Relaxed structures: NaLiRaSnSe4

In NaLiRaSnSe4, every Se atom was replaced by S or Te. Each began in the structure of NaLiRaSnSe4, and the atoms and the lattice relaxed within its symmetry.

NaLiRaSnS4 (I-4), relaxed in PBEsol (VASP):
{"group": "I-4", "cell": {"a": 7.006, "c": 8.197}, "sites": [["Li", "2d", 0, 0.5, 0.75], ["Na", "2c", 0, 0.5, 0.25], ["Ra", "2a", 0, 0, 0], ["S", "8g", 0.1822, 0.7848, 0.6669], ["Sn", "2b", 0, 0, 0.5]]}

NaLiRaSnS4 (I-4), relaxed in r2SCAN (VASP):
{"group": "I-4", "cell": {"a": 7.042, "c": 8.384}, "sites": [["Li", "2d", 0, 0.5, 0.75], ["Na", "2c", 0, 0.5, 0.25], ["Ra", "2a", 0, 0, 0], ["S", "8g", 0.1816, 0.7874, 0.6639], ["Sn", "2b", 0, 0, 0.5]]}

NaLiRaSnTe4 (I-4), relaxed in PBEsol (VASP):
{"group": "I-4", "cell": {"a": 7.937, "c": 8.826}, "sites": [["Li", "2d", 0, 0.5, 0.75], ["Na", "2c", 0, 0.5, 0.25], ["Ra", "2a", 0, 0, 0], ["Sn", "2b", 0, 0, 0.5], ["Te", "8g", 0.1874, 0.781, 0.6749]]}

NaLiRaSnTe4 (I-4), relaxed in r2SCAN (VASP):
{"group": "I-4", "cell": {"a": 8.0, "c": 9.118}, "sites": [["Li", "2d", 0, 0.5, 0.75], ["Na", "2c", 0, 0.5, 0.25], ["Ra", "2a", 0, 0, 0], ["Sn", "2b", 0, 0, 0.5], ["Te", "8g", 0.1867, 0.785, 0.671]]}

NaLiRaSnS4 (I-4), held on the lattice of NaLiRaSnSe4, relaxed in HSE06 (VASP):
{"group": "I-4", "cell": {"a": 7.375, "c": 8.643}, "sites": [["Li", "2d", 0, 0.5, 0.75], ["Na", "2c", 0, 0.5, 0.25], ["Ra", "2a", 0, 0, 0], ["S", "8g", 0.1736, 0.7962, 0.6622], ["Sn", "2b", 0, 0, 0.5]]}

NaLiRaSnS4 (I-4), held on the lattice of NaLiRaSnSe4, relaxed in PBEsol (VASP):
{"group": "I-4", "cell": {"a": 7.349, "c": 8.431}, "sites": [["Li", "2d", 0, 0.5, 0.75], ["Na", "2c", 0, 0.5, 0.25], ["Ra", "2a", 0, 0, 0], ["S", "8g", 0.1749, 0.7934, 0.6659], ["Sn", "2b", 0, 0, 0.5]]}

NaLiRaSnS4 (I-4), held on the lattice of NaLiRaSnSe4, relaxed in r2SCAN (VASP):
{"group": "I-4", "cell": {"a": 7.385, "c": 8.645}, "sites": [["Li", "2d", 0, 0.5, 0.75], ["Na", "2c", 0, 0.5, 0.25], ["Ra", "2a", 0, 0, 0], ["S", "8g", 0.1747, 0.7952, 0.662], ["Sn", "2b", 0, 0, 0.5]]}
